Relaxed point defects in PbZrO4 (P2/c)

Each is one defect in a periodic cell, named by the atoms that it adds and removes. Nearby atoms may have rearranged, and its site needn't be the most stable one. Unless it was free, the lattice is the bulk crystal's, which may come from another functional.

One interstitial Cu atom (CuO32Pb8Zr8, net moment 1 μB), relaxed in r2SCAN with the lattice free:
49
Lattice="-5.073 -5.9753 5.3959 -5.073 5.9753 5.3959 10.1916 0 -21.6297" pbc="T T T"
O 6.414 -2.379 -16.911
O 6.291 0.59 -16.578
Zr 5.096 0.986 -14.831
O 6.044 -0.496 -13.756
O 3.83 -2.356 -13.117
O 3.912 0.645 -13.099
O 3.841 3.721 -13.096
Pb 2.564 2.032 -12.269
Pb 2.633 -4.079 -12.173
Zr 5.063 -0.997 -12.126
O 1.501 -2.333 -11.314
O 1.148 0.667 -11.239
O 3.738 2.07 -10.361
O 3.902 -0.577 -10.329
Pb 2.622 -2.138 -9.487
Cu 2.622 0.738 -9.487
Zr -0.078 1.082 -9.537
Pb 2.622 4.246 -9.487
O 1.408 -3.685 -8.557
O 1.341 -0.577 -8.644
O 1.506 2.07 -8.612
O -1.031 0.613 -7.789
Zr 0.181 -0.997 -6.847
O 1.414 -2.356 -5.857
O 1.331 0.645 -5.874
O -0.801 -0.496 -5.218
O -1.238 2.29 -5.02
Zr 0.148 0.986 -4.143
O 1.181 -0.606 -3.114
O -1.048 0.59 -2.395
O -1.33 3.642 -2.263
O -1.17 -2.379 -2.063
Zr 0.088 -1.016 -1.352
Pb -2.462 1.896 -1.404
Pb -2.393 -3.943 -1.308
O -3.67 -2.254 -0.482
O -3.871 0.613 -0.393
O -1.062 -0.582 0.385
O -1.357 2.369 0.401
Pb -2.474 -1.91 1.328
Pb -2.474 4.08 1.328
Zr -4.824 1.082 1.355
O -3.649 -3.622 2.112
O -3.886 -0.582 2.271
O -3.591 2.369 2.256
O -6.05 0.667 3.057
Zr -5.035 -1.016 4.008
O -6.129 -0.606 5.77
O -6.372 2.353 5.941
